Relaxed point defects in OsRe3Al4Si4 (P4mm)

Each is one defect in a periodic cell, named by the atoms that it adds and removes. Nearby atoms may have rearranged, and its site needn't be the most stable one. Unless it was free, the lattice is the bulk crystal's, which may come from another functional.

One interstitial H atom (Al16HOs4Re12Si16, net moment 0.4 μB), relaxed in r2SCAN with the lattice free:
49
Lattice="9.0258 0.1283 -0.0087 -4.5692 -4.5692 -7.9885 18.2923 18.2924 15.9596" pbc="T T T"
Re 6.556 -2.339 -5.855
Re 2.137 -2.282 -5.842
Si -0.124 -2.185 -4.69
Si 4.394 -2.181 -4.669
Si 4.534 0.065 -3.312
Si 9.05 0.155 -3.322
Re 6.77 0.075 -2.151
Re 2.264 0.021 -2.138
Al 11.31 2.414 -0.78
Al 4.534 0.114 -0.709
Al 9.037 0.142 -0.721
Al 6.707 2.327 -0.701
H 10.565 1.669 0.645
Al 4.452 2.404 0.746
Al 8.87 2.455 0.706
Al 6.89 4.593 0.713
Al 11.428 4.583 0.738
Os 9.155 4.696 2.141
Os 13.737 4.842 2.137
Re 11.311 6.836 2.138
Re 15.915 7.019 2.126
Si 6.873 4.592 3.309
Si 11.408 4.576 3.29
Si 9.113 6.882 3.33
Si 13.616 7.003 3.3
Si 15.87 6.974 4.638
Si 11.365 6.88 4.656
Si 13.658 9.234 4.667
Si 18.17 9.274 4.679
Re 9.101 6.889 5.834
Re 13.614 6.964 5.841
Re 11.403 9.157 5.836
Re 15.913 9.231 5.825
Al 13.707 9.234 7.271
Al 18.214 9.319 7.282
Al 15.92 11.407 7.279
Al 20.44 11.544 7.272
Al 13.671 11.475 8.678
Al 18.186 11.59 8.693
Al 16.048 13.569 8.686
Al 20.498 13.801 8.669
Os 22.697 13.801 10.137
Os 18.289 13.855 10.121
Si 15.981 13.663 11.299
Si 20.475 13.812 11.31
Si 20.473 16.064 12.635
Si 24.984 16.089 12.633
Re 18.237 16.039 13.817
Re 22.75 16.102 13.816
